Relaxed structures: I41/amd ScVO4(110) on P63/mmc Na3As(10-10)

3 cells of ScVO4(110) on 2 of Na3As(10-10), with [1-10] along [1-210]; the film is strained by +4.6% and −2.7% in the plane and −1.6% along its normal. The learned potential PET-MAD placed the film on the substrate, for up to three pairs of terminations. DFT then relaxed up to 6 Å on each side of the interface, with the rest of the substrate held and the rest of the film rigid, and the same atoms of each slab alone.

The interface (24 As, 72 Na, 96 O, 24 Sc and 24 V atoms), relaxed in r2SCAN+rVV10:
240
Lattice="-10.0214 0 0 -5.0107 -8.9286 0 0 0 60.48" pbc="T T F"
Na -10.026 -2.231 7.66
Na -5.016 -2.231 7.66
Na -12.528 -8.271 9.06
Na -7.517 -8.271 9.06
Na -12.53 -5.13 9.061
Na -7.519 -5.13 9.061
As -7.519 -2.237 9.139
As -2.509 -2.237 9.139
As -10.022 -6.701 10.343
As -5.011 -6.701 10.343
Na -10.029 -3.743 10.527
Na -5.018 -3.743 10.527
Na -10.023 -0.729 10.531
Na -5.012 -0.729 10.531
Na -12.526 -6.705 11.891
Na -7.516 -6.705 11.891
Na -7.519 -2.242 11.991
Na -2.508 -2.242 11.991
Na -10.021 -8.206 13.384
Na -5.011 -8.206 13.384
Na -10.021 -5.186 13.384
Na -5.011 -5.186 13.384
As -10.021 -2.232 13.384
As -5.011 -2.232 13.384
As -12.527 -6.697 14.831
As -7.516 -6.697 14.831
Na -7.516 -3.742 14.831
Na -2.505 -3.742 14.831
Na -7.516 -0.722 14.831
Na -2.505 -0.722 14.831
Na -10.021 -6.697 16.277
Na -5.011 -6.697 16.277
Na -10.021 -2.232 16.277
Na -5.011 -2.232 16.277
Na -12.527 -8.206 17.724
Na -7.516 -8.206 17.724
Na -12.527 -5.186 17.724
Na -7.516 -5.186 17.724
As -7.516 -2.232 17.724
As -2.505 -2.232 17.724
As -10.021 -6.697 19.17
As -5.011 -6.697 19.17
Na -10.021 -3.742 19.17
Na -5.011 -3.742 19.17
Na -10.021 -0.722 19.17
Na -5.011 -0.722 19.17
Na -12.527 -6.697 20.616
Na -7.516 -6.697 20.616
Na -7.516 -2.232 20.616
Na -2.505 -2.232 20.616
Na -10.021 -8.206 22.063
Na -5.011 -8.206 22.063
Na -10.021 -5.186 22.063
Na -5.011 -5.186 22.063
As -10.021 -2.232 22.063
As -5.011 -2.232 22.063
As -12.527 -6.697 23.509
As -7.516 -6.697 23.509
Na -7.516 -3.742 23.509
Na -2.505 -3.742 23.509
Na -7.516 -0.722 23.509
Na -2.505 -0.722 23.509
Na -10.021 -6.697 24.956
Na -5.011 -6.697 24.956
Na -10.021 -2.232 24.956
Na -5.011 -2.232 24.956
Na -12.527 -8.206 26.402
Na -7.516 -8.206 26.402
Na -12.527 -5.186 26.402
Na -7.516 -5.186 26.402
As -7.516 -2.232 26.402
As -2.505 -2.232 26.402
As -10.021 -6.697 27.849
As -5.011 -6.697 27.849
Na -10.021 -3.742 27.849
Na -5.011 -3.742 27.849
Na -10.021 -0.722 27.849
Na -5.011 -0.722 27.849
Na -12.536 -6.723 29.334
Na -7.509 -6.736 29.265
Na -7.506 -2.272 29.351
Na -2.509 -2.206 29.355
Na -5.032 -5.141 30.532
Na -10.013 -8.273 30.575
As -10.015 -2.261 30.71
As -5.007 -2.248 30.811
Na -10.013 -5.162 30.876
Na -5.013 -8.303 30.977
As -7.516 -6.711 32.111
As -12.515 -6.716 32.228
Na -2.502 -3.712 32.284
Na -7.408 -0.784 32.298
Na -7.483 -3.74 32.422
Na -2.656 -0.751 32.456
Na -10.042 -7.384 33.448
Na -4.979 -5.935 33.351
O -2.095 -2.313 34.303
O -7.931 -2.216 34.301
O -11.501 -8.712 34.479
O -8.338 -8.3 34.471
O -6.658 -5.162 34.491
O -3.517 -4.767 34.512
V -7.5 -6.725 34.902
V -2.567 -3.658 35.318
V -7.448 -0.866 35.305
Sc -12.542 -6.721 35.363
Sc -7.477 -3.808 35.655
Sc -2.531 -0.712 35.66
O -6.401 -7.671 35.909
O -8.629 -5.792 35.879
O -13.58 -8.642 36.002
O -11.457 -4.794 36.014
O -3.411 -2.751 36.481
O -6.602 -1.773 36.468
O -11.01 -7.139 36.731
O -4.021 -6.313 36.755
O -9.14 -3.417 36.796
O -0.857 -1.12 36.783
O -5.891 -4.095 36.9
O -4.129 -0.425 36.892
Sc -4.989 -8.187 37.564
Sc -10.038 -5.267 37.568
V -10.073 -8.191 37.714
V -4.963 -5.258 37.728
V -10.014 -2.265 37.723
Sc -5.01 -2.259 37.803
O -9.09 -7.098 38.551
O -5.947 -6.35 38.562
O -11.004 -3.299 38.604
O -9.031 -1.221 38.603
O -4.071 -4.239 38.722
O -5.954 -0.281 38.71
O -6.617 -8.64 39.057
O -13.462 -7.795 39.097
O -11.591 -5.655 39.09
O -8.414 -4.815 39.065
O -6.572 -2.637 39.171
O -3.449 -1.883 39.174
V -12.525 -6.725 40.046
Sc -7.514 -6.726 40.041
V -7.514 -3.749 40.046
Sc -2.503 -3.75 40.041
Sc -7.514 -0.774 40.041
V -2.504 -0.772 40.046
O -8.47 -8.643 40.972
O -11.565 -7.782 40.971
O -3.46 -5.667 40.972
O -6.554 -4.806 40.971
O -8.47 -2.691 40.972
O -1.544 -1.83 40.971
O -5.963 -7.154 41.47
O -9.06 -6.297 41.475
O -10.974 -4.178 41.47
O -4.049 -3.321 41.475
O -5.963 -1.202 41.47
O -9.06 -0.345 41.475
Sc -10.017 -8.213 42.402
V -5.009 -8.214 42.397
V -10.019 -5.237 42.397
Sc -5.007 -5.236 42.402
Sc -10.017 -2.26 42.402
V -5.009 -2.261 42.397
O -4.071 -7.154 43.335
O -10.96 -6.295 43.334
O -9.082 -4.178 43.335
O -5.949 -3.319 43.334
O -4.071 -1.202 43.335
O -0.939 -0.343 43.334
O -11.589 -8.643 43.82
O -8.455 -7.786 43.826
O -6.578 -5.666 43.82
O -3.444 -4.809 43.826
O -1.567 -2.69 43.82
O -8.455 -1.833 43.826
Sc -12.524 -6.726 44.756
V -7.514 -6.725 44.761
Sc -7.514 -3.75 44.756
V -2.504 -3.749 44.761
V -7.514 -0.772 44.761
Sc -2.503 -0.774 44.756
O -13.481 -8.643 45.687
O -6.554 -7.782 45.685
O -8.47 -5.667 45.687
O -11.565 -4.806 45.685
O -3.46 -2.691 45.687
O -6.554 -1.83 45.685
O -10.974 -7.154 46.184
O -4.049 -6.297 46.189
O -5.963 -4.178 46.184
O -9.06 -3.321 46.189
O -0.953 -1.202 46.184
O -4.049 -0.345 46.189
V -10.019 -8.214 47.111
Sc -5.007 -8.213 47.117
Sc -10.017 -5.236 47.117
V -5.009 -5.237 47.111
V -10.019 -2.261 47.111
Sc -5.007 -2.26 47.117
O -9.102 -7.129 48.046
O -5.929 -6.322 48.045
O -4.091 -4.153 48.046
O -10.939 -3.346 48.045
O -9.102 -1.177 48.046
O -5.929 -0.369 48.045
O -6.59 -8.643 48.525
O -13.456 -7.787 48.532
O -11.6 -5.666 48.525
O -8.445 -4.811 48.532
O -6.59 -2.69 48.525
O -3.434 -1.834 48.532
V -12.526 -6.726 49.453
Sc -7.514 -6.727 49.515
Sc -2.503 -3.751 49.515
V -7.515 -3.749 49.453
Sc -7.514 -0.775 49.515
V -2.504 -0.773 49.453
O -8.468 -8.614 50.36
O -11.567 -7.812 50.357
O -3.457 -5.638 50.36
O -6.556 -4.836 50.357
O -8.468 -2.662 50.36
O -1.546 -1.86 50.357
O -6.061 -7.234 50.973
O -8.967 -6.221 50.978
O -11.072 -4.258 50.973
O -3.956 -3.245 50.978
O -6.061 -1.282 50.973
O -8.967 -0.269 50.978
Sc -10.02 -8.212 51.654
Sc -5.009 -5.236 51.654
Sc -10.02 -2.26 51.654
V -5.009 -8.212 51.951
V -10.02 -5.236 51.951
V -5.009 -2.26 51.951
O -4.341 -6.888 52.786
O -10.691 -6.556 52.787
O -9.352 -3.912 52.786
O -5.681 -3.58 52.787
O -4.341 -0.936 52.786
O -0.67 -0.604 52.787

The strained slab of I41/amd ScVO4(110) alone (96 O, 24 Sc and 24 V atoms), relaxed in r2SCAN+rVV10:
144
Lattice="-10.0214 0 0 -5.0107 -8.9286 0 0 0 32" pbc="T T F"
O -11.857 -8.377 6.802
O -8.176 -8.062 6.804
O -6.847 -5.4 6.801
O -3.167 -5.086 6.804
O -1.837 -2.425 6.801
O -8.175 -2.109 6.804
V -7.512 -6.73 7.639
V -2.502 -3.754 7.639
V -7.512 -0.777 7.639
Sc -12.525 -6.733 7.913
Sc -7.514 -3.757 7.912
Sc -2.504 -0.781 7.912
O -13.581 -8.742 8.617
O -6.452 -7.681 8.622
O -8.571 -5.768 8.618
O -11.463 -4.706 8.621
O -3.56 -2.791 8.618
O -6.452 -1.728 8.622
O -10.976 -7.118 9.233
O -4.046 -6.334 9.237
O -5.965 -4.142 9.232
O -9.057 -3.359 9.236
O -0.954 -1.165 9.232
O -4.046 -0.382 9.237
V -10.018 -8.214 10.129
Sc -5.006 -8.214 10.085
Sc -10.017 -5.238 10.085
V -5.008 -5.238 10.129
V -10.018 -2.262 10.128
Sc -5.006 -2.262 10.086
O -9.091 -7.158 11.062
O -5.935 -6.293 11.061
O -4.081 -4.182 11.062
O -10.946 -3.316 11.06
O -9.091 -1.206 11.061
O -5.934 -0.34 11.062
O -6.595 -8.613 11.534
O -13.442 -7.814 11.537
O -11.605 -5.637 11.534
O -8.432 -4.838 11.537
O -6.595 -2.661 11.534
O -3.421 -1.862 11.537
V -12.523 -6.725 12.467
Sc -7.511 -6.726 12.462
Sc -2.501 -3.75 12.462
V -7.512 -3.749 12.467
Sc -7.511 -0.774 12.462
V -2.501 -0.773 12.467
O -8.468 -8.643 13.393
O -11.563 -7.782 13.392
O -3.457 -5.667 13.393
O -6.552 -4.806 13.392
O -8.468 -2.691 13.393
O -1.541 -1.83 13.392
O -5.961 -7.154 13.891
O -9.057 -6.297 13.896
O -10.972 -4.178 13.891
O -4.047 -3.321 13.896
O -5.961 -1.202 13.891
O -9.057 -0.345 13.896
Sc -10.015 -8.213 14.823
V -5.006 -8.214 14.818
V -10.017 -5.238 14.818
Sc -5.004 -5.236 14.823
Sc -10.015 -2.26 14.823
V -5.006 -2.261 14.818
O -4.069 -7.154 15.756
O -10.958 -6.295 15.755
O -9.079 -4.178 15.756
O -5.947 -3.319 15.755
O -4.069 -1.202 15.756
O -0.936 -0.343 15.755
O -11.587 -8.643 16.241
O -8.453 -7.786 16.248
O -6.576 -5.667 16.241
O -3.442 -4.81 16.248
O -1.565 -2.69 16.241
O -8.453 -1.833 16.248
Sc -12.522 -6.726 17.177
V -7.512 -6.725 17.182
Sc -7.512 -3.75 17.177
V -2.501 -3.749 17.182
V -7.512 -0.773 17.182
Sc -2.501 -0.774 17.177
O -13.479 -8.643 18.108
O -6.552 -7.782 18.106
O -8.468 -5.667 18.108
O -11.563 -4.806 18.106
O -3.457 -2.691 18.108
O -6.552 -1.83 18.106
O -10.972 -7.154 18.605
O -4.047 -6.297 18.61
O -5.961 -4.178 18.605
O -9.057 -3.321 18.61
O -0.95 -1.202 18.605
O -4.047 -0.345 18.61
V -10.017 -8.214 19.532
Sc -5.004 -8.213 19.538
Sc -10.015 -5.236 19.538
V -5.006 -5.238 19.532
V -10.017 -2.261 19.532
Sc -5.004 -2.26 19.538
O -9.099 -7.129 20.467
O -5.926 -6.322 20.466
O -4.089 -4.153 20.467
O -10.937 -3.346 20.466
O -9.099 -1.177 20.467
O -5.926 -0.37 20.466
O -6.587 -8.643 20.947
O -11.598 -5.667 20.947
O -6.587 -2.69 20.947
O -13.453 -7.787 20.954
O -8.443 -4.811 20.954
O -3.432 -1.834 20.954
V -12.523 -6.726 21.874
Sc -7.511 -6.727 21.936
Sc -2.501 -3.751 21.936
V -7.513 -3.749 21.874
Sc -7.511 -0.775 21.936
V -2.502 -0.773 21.874
O -8.465 -8.615 22.781
O -11.565 -7.812 22.778
O -3.455 -5.638 22.781
O -6.554 -4.836 22.778
O -8.465 -2.662 22.781
O -1.543 -1.86 22.778
O -6.059 -7.234 23.394
O -8.964 -6.221 23.399
O -11.07 -4.258 23.394
O -3.954 -3.245 23.399
O -6.059 -1.282 23.394
O -8.964 -0.269 23.399
Sc -10.017 -8.212 24.075
Sc -5.007 -5.236 24.075
Sc -10.017 -2.26 24.075
V -5.007 -8.213 24.372
V -10.018 -5.236 24.372
V -5.007 -2.26 24.372
O -4.339 -6.888 25.207
O -10.689 -6.557 25.209
O -9.35 -3.912 25.207
O -5.678 -3.58 25.209
O -4.339 -0.936 25.207
O -0.668 -0.604 25.209
